Relaxed point defects in Zr4N (Cmce)

Each is one defect in a periodic cell, named by the atoms that it adds and removes. Nearby atoms may have rearranged, and its site needn't be the most stable one. Unless it was free, the lattice is the bulk crystal's, which may come from another functional.

One N vacancy (N11Zr48), relaxed in r2SCAN:
59
Lattice="0 0 10.5187 -9.6975 -5.7427 0 19.395 0 0" pbc="T T T"
N 6.457 0 0
N 12.938 0 0
Zr 0 -1.942 1.231
Zr 6.454 -1.919 1.211
Zr 12.941 -1.919 1.211
Zr -4.846 -4.906 1.321
Zr -1.619 -4.91 1.312
Zr 1.619 -4.91 1.312
Zr 4.846 -4.906 1.321
Zr -8.062 -4.849 1.326
Zr 8.062 -4.849 1.326
Zr -3.216 -1.908 1.417
Zr 3.216 -1.908 1.417
Zr 9.698 -1.921 1.39
N 3.229 -0.001 2.625
N 9.698 -0.006 2.626
N 16.166 -0.001 2.625
Zr -6.465 -3.828 3.838
Zr 0 -3.819 3.833
Zr 6.465 -3.828 3.838
Zr 1.619 -0.829 3.941
Zr 4.85 -0.834 3.943
Zr 8.083 -0.833 3.942
Zr 11.312 -0.833 3.942
Zr 14.545 -0.834 3.943
Zr 17.776 -0.829 3.941
Zr -3.229 -3.828 4.042
Zr 3.229 -3.828 4.042
Zr 9.698 -3.834 4.053
N 0 0 5.259
N 6.466 0 5.259
N 12.929 0 5.259
Zr 0 -1.908 6.466
Zr 6.469 -1.915 6.476
Zr 12.926 -1.915 6.476
Zr -8.078 -4.914 6.578
Zr -4.847 -4.908 6.575
Zr -1.614 -4.91 6.577
Zr 1.614 -4.91 6.577
Zr 4.847 -4.908 6.575
Zr 8.078 -4.914 6.578
Zr -3.233 -1.915 6.681
Zr 3.233 -1.915 6.681
Zr 9.698 -1.924 6.686
N -6.468 -5.742 7.893
N 0 -5.737 7.893
N 6.468 -5.742 7.893
Zr 0 -3.822 9.129
Zr 6.482 -3.835 9.102
Zr 12.913 -3.835 9.102
Zr 1.635 -0.894 9.193
Zr 17.76 -0.894 9.193
Zr 4.851 -0.837 9.198
Zr 8.078 -0.833 9.207
Zr 11.317 -0.833 9.207
Zr 14.544 -0.837 9.198
Zr -3.244 -3.823 9.308
Zr 3.244 -3.823 9.308
Zr 9.698 -3.801 9.288
